Relaxed structures from a DFT study of Ca on Hf's site in HfO2 (P21/c)

They can include metastable forms and reference structures, such as a clean host or a free molecule. Learned potentials proposed many of the starting structures, and made any amorphous part.

A periodic cell (CaHf47O96), relaxed in HSE06:
144
Lattice="-4.2489 10.3633 -5.2169 4.2489 10.3633 5.2169 11.0918 -5.1816 -5.2374" pbc="T T T"
Ca 7.694 5.243 -8.971
O 6.1 6.583 -7.842
O 6.538 3.763 -7.679
O 6.652 9.1 -7.745
O 8.762 6.348 -7.235
O 8.482 0.91 -7.055
O 8.473 11.266 -7.052
O 3.339 6.049 -7.033
Hf 5.078 4.983 -6.754
Hf 5.066 10.159 -6.763
Hf 7.26 7.623 -6.354
Hf 7.275 2.381 -6.316
Hf 2.194 7.565 -6.32
O 9.028 -1.696 -6.025
O 3.882 3.49 -5.983
O 8.967 3.576 -6.029
O -1.203 8.632 -6.029
O 3.913 8.643 -6.021
O 8.988 8.716 -6.018
O 10.927 -3.843 -5.418
O 10.845 1.263 -5.354
O 0.652 6.428 -5.351
O 5.729 1.259 -5.336
O 5.736 6.447 -5.304
O 10.881 6.413 -5.347
O 0.585 11.63 -5.289
O 5.717 11.614 -5.345
O 10.84 11.58 -5.34
O 6.202 3.93 -5.083
O 1.119 9.109 -5.116
O 6.232 9.093 -5.135
O 8.103 6.794 -4.574
O 8.036 12.055 -4.45
O 8.054 1.715 -4.441
O 2.943 6.891 -4.404
O 2.933 12.081 -4.425
Hf 9.749 2.826 -4.153
Hf 9.76 7.971 -4.173
Hf 9.733 13.161 -4.151
Hf 9.804 -2.397 -4.132
Hf 4.645 2.803 -4.125
Hf -0.451 7.971 -4.147
Hf 4.66 7.968 -4.134
Hf 4.652 13.17 -4.14
Hf -0.403 13.199 -4.004
Hf 6.874 0.214 -3.705
Hf 11.993 0.239 -3.718
Hf 1.766 5.399 -3.708
Hf 6.863 5.4 -3.705
Hf 11.985 5.397 -3.704
Hf 1.793 10.561 -3.7
Hf 6.874 10.57 -3.709
Hf 11.968 10.574 -3.724
Hf 6.872 15.768 -3.714
O 8.583 -0.885 -3.424
O 8.556 4.284 -3.391
O 8.56 9.429 -3.402
O -1.446 9.482 -3.382
O 3.514 9.5 -3.43
O 3.472 14.67 -3.418
O 8.562 14.67 -3.418
O 3.427 4.241 -3.328
O -2.257 12.313 -3.211
O 5.294 1.331 -2.709
O 10.403 1.363 -2.746
O 0.211 6.511 -2.729
O 5.277 6.482 -2.699
O 10.417 6.514 -2.744
O 0.283 11.691 -2.694
O 5.319 11.688 -2.738
O 10.403 11.653 -2.747
O 5.298 16.885 -2.742
O 5.784 -1.329 -2.503
O 5.761 3.845 -2.468
O 0.64 3.863 -2.534
O 10.883 3.868 -2.523
O 0.801 9.014 -2.461
O 5.802 9.004 -2.515
O 10.902 9.021 -2.513
O 0.677 14.21 -2.476
O 5.784 14.203 -2.51
O 7.639 6.104 -1.857
O 7.605 0.881 -1.82
O 2.485 5.986 -1.768
O 12.744 6.079 -1.84
O 2.545 11.227 -1.8
O 7.629 11.245 -1.832
O 2.509 16.406 -1.808
O 2.451 0.869 -1.716
Hf -0.768 10.08 -1.552
Hf 4.203 -0.206 -1.505
Hf 4.19 4.914 -1.47
Hf -0.928 4.996 -1.523
Hf 9.326 4.973 -1.536
Hf 4.244 10.146 -1.534
Hf 9.334 10.135 -1.541
Hf 4.232 15.336 -1.541
Hf -0.913 15.356 -1.514
Hf 1.227 2.441 -1.218
Hf 6.428 2.373 -1.077
Hf 11.525 2.384 -1.109
Hf 1.364 7.536 -1.074
Hf 6.432 7.551 -1.089
Hf 11.567 7.562 -1.101
Hf 1.348 12.721 -1.07
Hf 6.45 12.74 -1.093
Hf 1.31 17.93 -1.082
O 8.13 3.482 -0.801
O 13.176 3.516 -0.811
O 3.087 8.617 -0.816
O 8.14 8.661 -0.786
O 3.051 13.829 -0.816
O 2.976 3.334 -0.645
O 4.874 6.425 -0.104
O 9.996 6.452 -0.129
O 4.888 11.621 -0.134
O 0.13 19.346 -0.009
O 0.279 3.925 0.105
O 5.34 3.923 0.142
O 10.442 3.929 0.098
O 0.255 9.082 0.11
O 5.372 9.112 0.105
O 10.468 9.111 0.101
O 0.239 14.257 0.117
O 5.359 14.292 0.105
O 2.067 6.94 0.816
O 7.19 6.899 0.792
O 12.328 6.888 0.776
O 2.085 12.072 0.796
O 7.184 12.072 0.809
O 2.061 17.267 0.798
Hf 3.774 13.181 1.048
Hf 3.8 7.996 1.086
Hf 8.901 8.004 1.08
Hf 6.022 5.418 1.536
Hf 6.006 10.57 1.519
O 2.687 4.438 1.764
O 2.614 9.491 1.813
O 7.724 9.508 1.825
O 2.6 14.677 1.804
O 4.44 11.712 2.438
O 4.457 6.543 2.509
O 4.932 9.05 2.692
Hf 3.354 10.134 3.698

A periodic cell (CaHf47O96, charge -1, net moment 1 μB), relaxed in HSE06:
144
Lattice="-4.2489 10.3633 -5.2169 4.2489 10.3633 5.2169 11.0918 -5.1816 -5.2374" pbc="T T T"
Hf 7.713 5.381 -8.921
O 6.157 6.562 -7.956
O 6.553 3.96 -7.84
O 6.662 9.048 -7.738
O 8.536 0.764 -7.032
O 8.463 6.035 -7.031
O 3.348 6.068 -7.048
O 8.498 11.248 -7.048
Hf 5.062 4.974 -6.761
Hf 5.073 10.157 -6.756
Ca 7.241 2.479 -6.3
Hf 2.185 7.565 -6.314
Hf 7.297 7.563 -6.333
O 9.007 -1.65 -6.043
O 9.197 3.432 -6.035
O 3.885 3.456 -6.042
O -1.196 8.618 -6.015
O 3.903 8.644 -6.027
O 9.025 8.644 -6.045
O 5.726 6.494 -5.362
O 10.871 11.609 -5.383
O 10.85 -3.934 -5.349
O 10.886 1.217 -5.342
O 0.622 6.443 -5.332
O 10.846 6.435 -5.344
O 0.617 11.614 -5.32
O 5.726 11.633 -5.344
O 5.611 1.189 -5.246
O 6.093 4.035 -5.07
O 1.105 9.108 -5.11
O 6.218 9.127 -5.129
O 2.933 6.909 -4.421
O 8.035 6.907 -4.436
O -2.177 12.089 -4.405
O 2.92 12.106 -4.401
O 8.041 12.077 -4.443
O 8.084 1.68 -4.305
Hf 9.734 2.798 -4.166
Hf 4.659 7.995 -4.153
Hf 9.758 -2.361 -4.14
Hf 4.653 2.796 -4.147
Hf -0.465 7.991 -4.121
Hf 9.744 7.981 -4.149
Hf -0.457 13.166 -4.131
Hf 4.649 13.171 -4.145
Hf 9.764 13.174 -4.137
Hf 11.95 10.538 -3.766
Hf 6.859 0.242 -3.708
Hf 11.99 0.224 -3.704
Hf 1.776 5.4 -3.708
Hf 6.848 5.408 -3.711
Hf 11.989 5.392 -3.713
Hf 1.76 10.58 -3.7
Hf 6.879 10.582 -3.709
Hf 6.858 15.764 -3.715
O 8.576 -0.897 -3.402
O 3.47 4.32 -3.415
O 8.581 4.329 -3.44
O -1.631 9.509 -3.425
O 3.483 9.505 -3.431
O 8.577 9.473 -3.424
O 8.508 14.638 -3.424
O 3.479 14.691 -3.428
O 10.385 11.621 -2.829
O 5.291 1.345 -2.684
O 10.44 1.332 -2.723
O 0.178 6.5 -2.714
O 5.296 6.521 -2.733
O 10.417 6.526 -2.734
O 0.209 11.71 -2.724
O 5.302 11.697 -2.738
O 5.288 16.883 -2.733
O 5.775 -1.341 -2.504
O 0.721 3.813 -2.507
O 5.782 3.849 -2.487
O 10.894 3.858 -2.51
O 0.683 9.021 -2.511
O 5.789 9.026 -2.513
O 10.925 9.036 -2.518
O 0.677 14.213 -2.499
O 5.769 14.211 -2.51
O 2.499 0.836 -1.796
O 7.583 0.839 -1.766
O 2.487 6.043 -1.805
O 7.61 6.057 -1.809
O 12.746 6.073 -1.829
O 2.499 11.215 -1.805
O 7.605 11.232 -1.818
O 2.489 16.403 -1.788
Hf 4.23 -0.223 -1.523
Hf -0.758 4.901 -1.525
Hf 4.217 4.966 -1.532
Hf 9.323 4.963 -1.547
Hf -0.888 10.138 -1.516
Hf 4.226 10.144 -1.539
Hf 9.353 10.188 -1.528
Hf -0.894 15.327 -1.539
Hf 4.217 15.333 -1.531
Hf 1.354 2.338 -1.074
Hf 6.43 2.375 -1.088
Hf 11.548 2.38 -1.104
Hf 1.326 7.573 -1.071
Hf 6.451 7.566 -1.095
Hf 11.546 7.56 -1.105
Hf 1.327 12.725 -1.096
Hf 6.435 12.741 -1.1
Hf 1.323 17.928 -1.089
O 3.057 3.445 -0.812
O 8.154 3.457 -0.823
O 13.268 3.47 -0.819
O 3.069 8.625 -0.822
O 8.166 8.654 -0.814
O 3.047 13.81 -0.826
O 4.883 6.439 -0.125
O 9.984 6.441 -0.135
O 4.863 11.611 -0.131
O 0.264 3.896 0.109
O 5.35 3.93 0.114
O 10.453 3.93 0.091
O 0.343 9.111 0.131
O 5.364 9.111 0.102
O 10.495 9.089 0.092
O 0.236 14.272 0.099
O 5.345 14.297 0.099
O 0.254 19.456 0.084
O 2.09 6.901 0.805
O 7.181 6.916 0.803
O 12.309 6.893 0.766
O 2.072 12.076 0.788
O 7.138 12.113 0.814
O 2.052 17.266 0.876
Hf 3.797 7.987 1.076
Hf 8.906 8.001 1.067
Hf 3.79 13.155 1.065
Hf 6.01 5.401 1.515
Hf 6.011 10.577 1.512
O 2.618 4.314 1.798
O 2.63 9.497 1.805
O 7.728 9.498 1.8
O 2.639 14.654 1.794
O 4.448 6.518 2.481
O 4.447 11.688 2.492
O 4.933 9.018 2.712
Hf 3.358 10.143 3.69

A periodic cell (CaHf47O96, charge -1, net moment 1 μB), relaxed in HSE06:
144
Lattice="-4.2489 10.3633 -5.2169 4.2489 10.3633 5.2169 11.0918 -5.1816 -5.2374" pbc="T T T"
Ca 7.717 5.318 -8.957
O 6.107 6.604 -7.841
O 6.548 3.749 -7.682
O 6.66 9.089 -7.735
O 8.486 0.881 -7.049
O 3.347 6.041 -7.018
O 8.482 11.262 -7.046
Hf 5.098 4.975 -6.76
Hf 5.062 10.163 -6.763
O 8.51 6.067 -6.724
Hf 7.298 2.366 -6.322
Hf 2.191 7.554 -6.306
Hf 7.211 7.631 -6.319
O 8.995 -1.687 -6.023
O 3.904 3.467 -6.021
O 9.026 3.454 -6.012
O 3.916 8.639 -6.022
O -1.212 8.656 -5.998
O 8.997 8.681 -6.031
O 10.769 -3.857 -5.426
O 5.736 1.253 -5.347
O 10.859 1.266 -5.342
O 0.642 6.423 -5.335
O 5.728 6.444 -5.285
O 10.9 6.435 -5.337
O 0.63 11.623 -5.328
O 5.724 11.614 -5.335
O 10.851 11.582 -5.345
O 6.217 3.924 -5.103
O 1.111 9.109 -5.102
O 6.217 9.099 -5.109
O 8.126 6.793 -4.557
O 8.043 1.711 -4.417
O 2.924 6.916 -4.401
O 2.938 12.089 -4.422
O 8.045 12.06 -4.434
O -2.176 12.218 -4.397
Hf 9.801 7.992 -4.172
Hf 9.758 13.17 -4.151
Hf 9.789 -2.401 -4.146
Hf 4.648 2.808 -4.143
Hf 9.755 2.804 -4.142
Hf -0.456 7.996 -4.112
Hf 4.633 7.985 -4.122
Hf -0.48 13.172 -4.138
Hf 4.65 13.176 -4.137
Hf 6.87 0.211 -3.703
Hf 11.989 0.233 -3.712
Hf 1.758 5.389 -3.692
Hf 6.853 5.371 -3.705
Hf 12 5.406 -3.701
Hf 1.761 10.584 -3.693
Hf 6.873 10.58 -3.699
Hf 11.996 10.58 -3.716
Hf 6.873 15.765 -3.703
O 8.582 -0.876 -3.415
O 3.493 4.325 -3.424
O 8.57 4.292 -3.41
O 8.554 9.417 -3.41
O 3.496 9.519 -3.423
O 3.475 14.67 -3.409
O 8.578 14.688 -3.427
O -1.492 9.464 -3.299
O 10.411 11.642 -2.755
O 5.305 1.341 -2.726
O 10.407 1.347 -2.731
O 0.201 6.517 -2.712
O 5.311 6.521 -2.713
O 10.412 6.518 -2.747
O 0.207 11.698 -2.703
O 5.318 11.701 -2.729
O 5.301 16.885 -2.73
O 5.789 -1.333 -2.495
O 0.678 3.852 -2.486
O 5.798 3.857 -2.504
O 10.886 3.857 -2.513
O 0.798 9.021 -2.459
O 5.787 9.028 -2.501
O 10.9 9.018 -2.519
O 0.678 14.221 -2.482
O 5.784 14.211 -2.5
O 7.645 6.106 -1.872
O 2.505 0.869 -1.795
O 7.607 0.879 -1.812
O 2.516 6.048 -1.806
O 12.716 6.061 -1.828
O 2.526 11.25 -1.81
O 7.628 11.235 -1.828
O 2.513 16.418 -1.808
Hf 4.215 -0.216 -1.514
Hf -0.892 4.964 -1.512
Hf 4.233 4.971 -1.52
Hf 9.335 4.974 -1.542
Hf -0.802 10.086 -1.492
Hf 9.34 10.138 -1.543
Hf 4.231 10.156 -1.525
Hf -0.902 15.335 -1.526
Hf 4.221 15.333 -1.523
Hf 6.432 2.386 -1.084
Hf 11.541 2.382 -1.097
Hf 1.36 7.542 -1.076
Hf 6.442 7.564 -1.086
Hf 11.561 7.56 -1.095
Hf 1.345 12.743 -1.087
Hf 6.45 12.744 -1.092
Hf 1.31 17.934 -1.079
Hf 1.333 2.37 -1.039
O 3.074 3.474 -0.833
O 8.147 3.482 -0.807
O 13.192 3.504 -0.805
O 3.075 8.643 -0.802
O 8.148 8.658 -0.792
O 3.056 13.832 -0.794
O 4.88 6.446 -0.107
O 9.985 6.442 -0.129
O 4.886 11.622 -0.122
O 0.155 19.365 0.008
O 5.376 3.939 0.104
O 10.451 3.928 0.107
O 0.234 3.951 0.118
O 0.258 9.095 0.126
O 5.373 9.114 0.106
O 10.46 9.11 0.101
O 0.248 14.269 0.119
O 5.368 14.28 0.117
O 2.084 6.918 0.809
O 7.197 6.884 0.784
O 12.288 6.912 0.797
O 2.094 12.081 0.806
O 7.193 12.078 0.794
O 2.071 17.268 0.805
Hf 3.804 8.001 1.091
Hf 8.901 7.991 1.081
Hf 3.804 13.167 1.098
Hf 6.007 5.397 1.533
Hf 6.01 10.581 1.527
O 2.638 4.37 1.792
O 2.615 9.491 1.814
O 7.728 9.485 1.818
O 2.619 14.668 1.815
O 4.45 6.533 2.502
O 4.456 11.691 2.477
O 4.94 9.039 2.695
Hf 3.359 10.15 3.71

A periodic cell (CaHf47O96, charge -2), relaxed in HSE06:
144
Lattice="-4.2489 10.3633 -5.2169 4.2489 10.3633 5.2169 11.0918 -5.1816 -5.2374" pbc="T T T"
Hf 7.719 5.382 -8.925
O 6.163 6.551 -7.954
O 6.568 3.95 -7.843
O 6.664 9.042 -7.727
O 8.499 0.734 -7.078
O 3.351 6.054 -7.036
O 8.479 6.057 -7.046
O 8.5 11.245 -7.044
Hf 5.079 4.962 -6.762
Hf 5.078 10.152 -6.757
Ca 7.297 2.424 -6.328
Hf 2.187 7.557 -6.312
Hf 7.306 7.562 -6.328
O 9.054 -1.775 -6.055
O 3.892 3.449 -6.045
O 9.176 3.501 -5.987
O -1.191 8.635 -6.029
O 3.908 8.633 -6.033
O 9.026 8.654 -6.034
O 5.731 6.49 -5.362
O 10.865 11.628 -5.38
O 10.858 -3.943 -5.345
O 10.871 1.243 -5.341
O 0.624 6.437 -5.336
O 10.853 6.44 -5.342
O 0.618 11.616 -5.319
O 5.722 11.628 -5.344
O 5.617 1.184 -5.243
O 6.108 4.028 -5.076
O 1.108 9.11 -5.109
O 6.214 9.125 -5.123
O 2.93 6.907 -4.418
O 8.045 6.903 -4.436
O -2.178 12.096 -4.411
O 2.921 12.106 -4.398
O 8.031 12.079 -4.44
O 8.082 1.7 -4.276
Hf 4.667 2.796 -4.154
Hf 9.739 2.807 -4.159
Hf 4.655 7.988 -4.153
Hf 9.763 -2.371 -4.148
Hf -0.465 7.992 -4.13
Hf 9.763 7.992 -4.141
Hf -0.465 13.172 -4.13
Hf 4.653 13.168 -4.145
Hf 9.769 13.166 -4.141
Hf 6.868 0.244 -3.712
Hf 11.986 0.217 -3.712
Hf 1.762 5.392 -3.692
Hf 6.858 5.406 -3.714
Hf 11.995 5.389 -3.714
Hf 1.758 10.582 -3.696
Hf 6.88 10.577 -3.704
Hf 11.996 10.584 -3.686
Hf 6.862 15.759 -3.709
O 8.588 -0.888 -3.417
O 3.473 4.314 -3.414
O 8.581 4.333 -3.418
O -1.63 9.503 -3.419
O 3.483 9.506 -3.433
O 8.564 9.465 -3.419
O 8.514 14.635 -3.423
O 3.485 14.691 -3.436
O 10.338 11.626 -2.829
O 5.298 1.348 -2.685
O 10.442 1.322 -2.719
O 0.2 6.52 -2.724
O 5.303 6.519 -2.737
O 10.42 6.506 -2.736
O 0.214 11.724 -2.724
O 5.3 11.695 -2.735
O 5.293 16.881 -2.731
O 5.776 -1.341 -2.504
O 0.694 3.834 -2.508
O 5.788 3.848 -2.488
O 10.895 3.846 -2.511
O 0.684 9.033 -2.507
O 5.783 9.023 -2.51
O 10.896 9.002 -2.518
O 0.683 14.223 -2.494
O 5.77 14.205 -2.508
O 7.581 0.826 -1.757
O 2.498 0.862 -1.799
O 12.733 6.033 -1.819
O 2.504 6.051 -1.807
O 7.611 6.057 -1.802
O 2.496 11.216 -1.799
O 7.599 11.221 -1.811
O 2.501 16.404 -1.808
Hf 4.226 -0.211 -1.526
Hf -0.91 4.963 -1.543
Hf 4.22 4.964 -1.537
Hf 9.329 4.964 -1.544
Hf -0.88 10.148 -1.511
Hf 4.221 10.143 -1.536
Hf 9.366 10.186 -1.53
Hf -0.883 15.334 -1.517
Hf 4.221 15.329 -1.531
Hf 1.326 2.376 -1.078
Hf 6.434 2.372 -1.088
Hf 11.551 2.372 -1.105
Hf 1.319 7.563 -1.077
Hf 6.457 7.568 -1.094
Hf 11.557 7.551 -1.103
Hf 1.328 12.742 -1.083
Hf 6.441 12.736 -1.097
Hf 1.33 17.921 -1.092
O 3.05 3.459 -0.808
O 8.157 3.451 -0.821
O 13.269 3.462 -0.822
O 3.07 8.622 -0.824
O 8.169 8.654 -0.809
O 3.061 13.801 -0.835
O 4.89 6.437 -0.127
O 9.98 6.437 -0.128
O 4.868 11.607 -0.126
O 0.25 3.912 0.125
O 5.352 3.927 0.113
O 10.456 3.927 0.092
O 0.358 9.113 0.13
O 5.365 9.111 0.103
O 10.504 9.084 0.095
O 0.243 14.281 0.113
O 5.354 14.293 0.098
O 0.257 19.459 0.079
O 2.093 6.891 0.799
O 7.184 6.92 0.805
O 12.298 6.888 0.788
O 2.078 12.077 0.798
O 7.144 12.114 0.812
O 2.072 17.275 0.801
Hf 3.798 7.985 1.073
Hf 8.914 8.003 1.068
Hf 3.804 13.158 1.074
Hf 6.013 5.401 1.511
Hf 6.014 10.582 1.518
O 2.62 4.315 1.809
O 2.636 9.491 1.803
O 7.732 9.506 1.796
O 2.646 14.653 1.753
O 4.452 6.518 2.479
O 4.443 11.691 2.496
O 4.937 9.023 2.706
Hf 3.364 10.137 3.693
